Relaxed structures: Cmcm SnSe(010) on F-43m AlSb(110)

3 cells of SnSe(010) on 2 of AlSb(110), with [100] along [1-10]; the film is strained by +2.5% and −2.8% in the plane and +0.2% along its normal. The learned potential PET-MAD placed the film on the substrate, for up to three pairs of terminations. DFT then relaxed up to 6 Å on each side of the interface, with the rest of the substrate held and the rest of the film rigid, and the same atoms of each slab alone.

The interface (22 Al, 22 Sb, 24 Se and 24 Sn atoms), relaxed in r2SCAN+rVV10:
92
Lattice="4.3594 0 0 0 12.3304 0 0 0 60.48" pbc="T T F"
Sb 2.175 1.735 7.273
Sb 2.175 7.9 7.273
Al 4.353 0.486 8.083
Al 4.353 6.652 8.083
Al 2.182 3.056 9.6
Al 2.182 9.221 9.6
Sb 0.002 4.606 9.739
Sb 0.002 10.772 9.739
Al 4.359 0.02 11.899
Sb 2.181 1.57 11.853
Al 4.359 6.186 11.899
Sb 2.181 7.736 11.853
Al 2.18 3.083 14.056
Sb 0 4.624 14.056
Al 2.18 9.248 14.056
Sb 0 10.789 14.056
Al 0 0 16.235
Sb 2.18 1.541 16.235
Al 0 6.165 16.235
Sb 2.18 7.707 16.235
Al 2.18 3.083 18.415
Sb 0 4.624 18.415
Al 2.18 9.248 18.415
Sb 0 10.789 18.415
Al 0 0 20.595
Sb 2.18 1.541 20.595
Al 0 6.165 20.595
Sb 2.18 7.707 20.595
Al 2.18 3.083 22.775
Sb 0 4.624 22.775
Al 2.18 9.248 22.775
Sb 0 10.789 22.775
Sb 2.181 1.447 24.88
Al 0.003 6.251 24.897
Sb 2.183 7.78 24.993
Al 0.001 12.238 25.037
Al 2.186 3.163 26.873
Sb 0.006 4.644 26.981
Al 2.181 9.199 27.287
Sb 0.002 10.752 27.335
Sb 2.192 1.684 29.017
Al 0.001 6.041 29.226
Al 0.013 0.253 29.333
Sb 2.182 7.585 29.431
Se 4.357 4.596 31.232
Sn 2.167 2.78 31.673
Se 0.028 0.13 31.788
Sn 2.212 10.593 32.01
Sn 2.184 6.685 32.347
Se 0.016 8.472 32.73
Se 2.185 10.774 34.821
Se 2.159 2.439 35.098
Se 2.17 6.521 35.33
Sn 4.012 8.655 35.39
Sn 3.808 0.445 35.689
Sn 3.776 4.442 35.843
Sn 0.373 2.41 38.399
Sn 0.373 6.52 38.399
Sn 0.373 10.631 38.399
Se 2.554 0.356 38.648
Se 2.554 4.466 38.648
Se 2.554 8.577 38.648
Se 0.375 2.412 41.105
Se 0.375 6.522 41.105
Se 0.375 10.632 41.105
Sn 2.552 0.355 41.355
Sn 2.552 4.465 41.355
Sn 2.552 8.575 41.355
Sn 2.553 2.41 44.279
Sn 2.553 6.52 44.279
Sn 2.553 10.631 44.279
Se 0.375 0.356 44.529
Se 0.375 4.466 44.529
Se 0.375 8.577 44.529
Se 2.554 2.412 46.986
Se 2.554 6.522 46.986
Se 2.554 10.632 46.986
Sn 0.372 0.355 47.236
Sn 0.372 4.465 47.236
Sn 0.372 8.575 47.236
Sn 4.273 2.357 50.174
Sn 4.273 6.467 50.174
Sn 4.273 10.577 50.174
Se 2.399 0.305 50.453
Se 2.399 4.415 50.453
Se 2.399 8.525 50.453
Se 0.238 2.358 52.88
Se 0.238 6.468 52.88
Se 0.238 10.578 52.88
Sn 2.139 0.303 53.162
Sn 2.139 4.413 53.162
Sn 2.139 8.523 53.162

The strained slab of Cmcm SnSe(010) alone (24 Se and 24 Sn atoms), relaxed in r2SCAN+rVV10:
48
Lattice="4.3594 0 0 0 12.3304 0 0 0 34.56" pbc="T T F"
Sn 2.176 2.403 6.946
Sn 2.176 6.513 6.946
Sn 2.175 10.623 6.946
Se 0.278 0.349 7.243
Se 0.278 4.459 7.243
Se 0.278 8.569 7.243
Se 2.447 2.408 9.636
Se 2.447 6.518 9.636
Se 2.447 10.629 9.637
Sn 4.337 0.353 9.941
Sn 4.337 4.463 9.941
Sn 4.337 8.573 9.941
Sn 0.406 2.456 12.863
Sn 0.406 6.566 12.863
Sn 0.406 10.676 12.863
Se 2.587 0.402 13.113
Se 2.587 4.512 13.113
Se 2.587 8.622 13.113
Se 0.407 2.457 15.569
Se 0.407 6.567 15.569
Se 0.407 10.678 15.569
Sn 2.584 0.4 15.819
Sn 2.584 4.51 15.819
Sn 2.584 8.62 15.819
Sn 2.586 2.456 18.744
Sn 2.586 6.566 18.744
Sn 2.586 10.676 18.744
Se 0.407 0.402 18.994
Se 0.407 4.512 18.994
Se 0.407 8.622 18.994
Se 2.587 2.457 21.45
Se 2.587 6.567 21.45
Se 2.587 10.678 21.45
Sn 0.405 0.4 21.7
Sn 0.405 4.51 21.7
Sn 0.405 8.62 21.7
Sn 4.306 2.402 24.638
Sn 4.306 6.512 24.638
Sn 4.306 10.622 24.638
Se 2.432 0.35 24.917
Se 2.432 4.46 24.917
Se 2.432 8.57 24.917
Se 0.271 2.404 27.345
Se 0.271 6.514 27.345
Se 0.271 10.624 27.345
Sn 2.172 0.349 27.626
Sn 2.172 4.459 27.626
Sn 2.172 8.569 27.626
